Relaxed structures from a DFT study of perovskite SrTiO3 with 4 Ca for Sr in 8 formula units; one quasi-random cell, (110) film clamped to the lattice of SrRuO3

They can include metastable forms, forms that only their symmetry keeps from distorting, and reference structures, such as a clean host or a free molecule. Many lattices were held, and may come from another functional. Learned potentials proposed many of the starting structures, and made any amorphous part.

A crystal, started in the perovskite structure (4 Ca, 24 O, 4 Sr and 8 Ti atoms), loosely relaxed in PBEsol while clamped as a (110) film:
40
Lattice="7.7236 -0.0805 0.0055 -0.0765 7.7197 0.0055 0 0 7.8002" pbc="T T T"
Sr 3.846 0.071 0.033
Ca 7.631 3.744 0.089
Ca 3.807 3.952 0.195
O 3.806 5.859 1.602
O -0.009 2.144 1.678
O 5.884 7.64 1.718
O 1.698 7.676 1.711
Ti 1.91 1.928 2.04
Ti 1.88 5.797 2.028
Ti 5.679 5.756 2.028
Ti 5.736 1.874 2.051
O 3.85 1.603 2.189
O 2.168 3.817 2.158
O 5.504 3.784 2.16
O -0.053 5.597 2.174
O 1.67 1.709 3.859
O 6.026 1.656 3.865
Sr -0.035 3.77 3.929
O 2.177 5.99 3.859
O 5.41 5.962 3.863
Sr 7.632 7.539 3.935
Ca 3.852 0.035 4.027
Ca 3.813 3.933 4.004
O 3.847 1.828 5.514
O 1.977 3.836 5.524
O 5.684 3.801 5.526
O -0.055 5.741 5.591
Ti 5.731 1.932 5.917
Ti 1.932 1.977 5.921
Ti 5.706 5.71 5.944
Ti 1.851 5.751 5.94
O 1.846 7.689 6.016
O 5.733 7.655 6.022
O -0.014 2.049 6.104
O 3.805 5.704 6.132
O 2.215 2.15 7.756
O 5.489 2.139 7.759
O 5.986 5.436 7.769
O 1.615 5.471 7.766
Sr 7.643 7.627 7.788

A crystal, started in the perovskite structure (4 Ca, 24 O, 4 Sr and 8 Ti atoms), loosely relaxed in PBEsol while clamped as a (110) film:
40
Lattice="7.7344 -0.0834 -0.0038 -0.0658 7.7168 -0.0038 0 0 7.8002" pbc="T T T"
Sr 7.604 -0.07 0.036
Sr 3.758 -0.023 0.022
Ca 3.643 3.825 0.017
Ca 7.698 3.807 0.117
O 3.869 2.062 1.617
O 1.769 3.84 1.597
O 3.833 5.577 1.608
O 5.639 7.651 1.697
Ti 1.915 1.939 2.026
Ti 5.701 1.895 1.998
Ti 5.658 5.71 1.99
Ti 1.876 5.766 2.026
O 0.019 1.823 2.107
O -0.014 5.887 2.11
O 2.166 -0.021 2.208
O 5.904 3.795 2.171
O 5.506 1.643 3.843
O 5.453 5.941 3.84
Sr 7.617 -0.078 3.883
O 2.175 2.225 3.854
Sr 0.059 3.852 3.92
O 2.165 5.462 3.852
Ca 3.773 7.656 3.97
Ca 3.943 3.824 4.077
O 5.898 3.794 5.512
O 2.161 -0.023 5.561
O -0.003 1.786 5.598
O -0.038 5.922 5.589
Ti 1.863 1.913 5.917
Ti 5.748 1.917 5.925
Ti 5.705 5.693 5.926
Ti 1.821 5.784 5.913
O 3.86 2.125 6.042
O 3.827 5.504 6.045
O 5.58 7.65 6.016
O 1.692 3.839 6.13
O 6.054 2.107 7.746
O 6.019 5.469 7.746
O 1.765 1.648 7.752
O 1.701 6.034 7.75

A crystal, started in the perovskite structure (4 Ca, 24 O, 4 Sr and 8 Ti atoms), relaxed in PBEsol while clamped as a (110) film:
40
Lattice="7.823 -0.1356 -0.0034 0.0229 7.6645 -0.0034 0 0 7.8001" pbc="T T T"
O 6.19 -0.104 1.729
O 0.116 2.207 1.69
O 0.117 5.458 1.671
Ti 1.932 1.966 1.911
O 2.454 3.797 1.892
Ti 1.926 5.69 1.903
Ti 5.787 1.809 1.993
Ti 5.807 5.696 1.989
O 1.827 7.627 1.987
O 5.683 3.734 2.091
O 3.998 1.544 2.153
O 4.018 5.969 2.197
Sr 0.022 0.026 3.891
Ca 3.542 -0.034 3.878
O 6.18 1.691 3.862
O 1.878 1.982 3.868
Sr 7.737 3.713 3.884
Ca 3.802 3.874 3.882
O 1.868 5.607 3.866
O 6.212 5.745 3.859
O 4.017 5.968 5.531
O 3.996 1.543 5.583
O 5.685 3.733 5.61
Ti 5.776 1.815 5.793
Ti 5.797 5.692 5.798
O 1.828 7.626 5.75
Ti 1.939 1.965 5.872
O 2.457 3.796 5.851
Ti 1.935 5.689 5.876
O 6.197 -0.105 5.993
O 0.12 2.209 6.051
O 0.12 5.454 6.067
Sr 0.094 0.033 7.779
Sr 3.988 -0.05 7.792
O 2.292 1.831 7.771
O 5.687 2.027 7.755
Ca 7.422 3.715 7.779
Ca 3.883 3.778 7.793
O 5.673 5.444 7.752
O 2.322 5.748 7.769

A crystal, started in the perovskite structure (4 Ca, 24 O, 4 Sr and 8 Ti atoms), relaxed in r2SCAN+rVV10 while clamped as a (110) film:
40
Lattice="7.8256 -0.1351 -0.0024 0.0064 7.6841 -0.0024 0 0 7.8193" pbc="T T T"
O 0.109 2.208 1.705
O 0.103 5.478 1.69
O 6.183 -0.104 1.753
Ti 1.931 1.969 1.913
O 2.429 3.807 1.914
Ti 1.919 5.706 1.907
Ti 5.786 1.817 1.991
Ti 5.797 5.71 1.986
O 1.818 7.646 1.973
O 5.671 3.744 2.093
O 3.994 1.559 2.156
O 4.004 5.977 2.193
Sr 0.025 0.025 3.896
Ca 3.572 -0.035 3.888
O 6.162 1.703 3.876
O 1.874 1.967 3.88
Sr 7.748 3.724 3.892
Ca 3.818 3.869 3.89
O 1.858 5.647 3.878
O 6.182 5.753 3.874
O 3.993 1.559 5.604
O 5.673 3.743 5.646
O 4.004 5.976 5.562
Ti 5.779 1.822 5.805
Ti 5.79 5.707 5.81
O 1.82 7.646 5.788
Ti 1.937 1.969 5.881
O 2.431 3.807 5.85
Ti 1.925 5.706 5.885
O 6.187 -0.104 5.999
O 0.112 2.208 6.059
O 0.105 5.476 6.072
Sr 3.975 -0.05 7.806
Sr 0.082 0.03 7.798
O 2.281 1.859 7.791
O 5.693 2.022 7.781
Ca 7.445 3.726 7.797
Ca 3.885 3.788 7.809
O 5.675 5.471 7.779
O 2.297 5.741 7.79

A crystal, started in the perovskite structure (CaSrTi2O6), relaxed in LDA while clamped as a (110) film:
{"group": "Pm", "cell": {"a": 7.606, "b": 7.728, "c": 7.718, "beta": 90.99}, "sites": [["Ca", "1a", 0.4836, 0, 0.5145], ["Ca", "1a", 0.9957, 0, 0.5451], ["Ca", "1b", 0.4986, 0.5, 0.0505], ["Ca", "1b", 0.4992, 0.5, 0.5038], ["O", "1a", 0.2353, 0, 0.2086], ["O", "1a", 0.2665, 0, 0.7639], ["O", "1a", 0.7351, 0, 0.7606], ["O", "1a", 0.7674, 0, 0.2118], ["O", "1b", 0.243, 0.5, 0.7063], ["O", "1b", 0.2795, 0.5, 0.2779], ["O", "1b", 0.7197, 0.5, 0.2747], ["O", "1b", 0.7579, 0.5, 0.7088], ["O", "2c", 0.0008, 0.239, 0.7708], ["O", "2c", 0.2112, 0.2135, 0.4902], ["O", "2c", 0.2884, 0.2816, 0.9892], ["O", "2c", 0.4989, 0.2554, 0.6866], ["O", "2c", 0.5, 0.223, 0.2774], ["O", "2c", 0.711, 0.2791, 0.9879], ["O", "2c", 0.791, 0.2211, 0.4913], ["O", "2c", 0.9995, 0.2757, 0.2085], ["Sr", "1a", 0.4982, 0, 0.0127], ["Sr", "1a", 0.9963, 0, 0.9967], ["Sr", "1b", 0.9961, 0.5, 0.9848], ["Sr", "1b", 0.9976, 0.5, 0.4878], ["Ti", "2c", 0.2447, 0.2449, 0.2586], ["Ti", "2c", 0.2532, 0.2541, 0.7536], ["Ti", "2c", 0.7396, 0.2534, 0.7516], ["Ti", "2c", 0.7503, 0.2442, 0.2598]]}
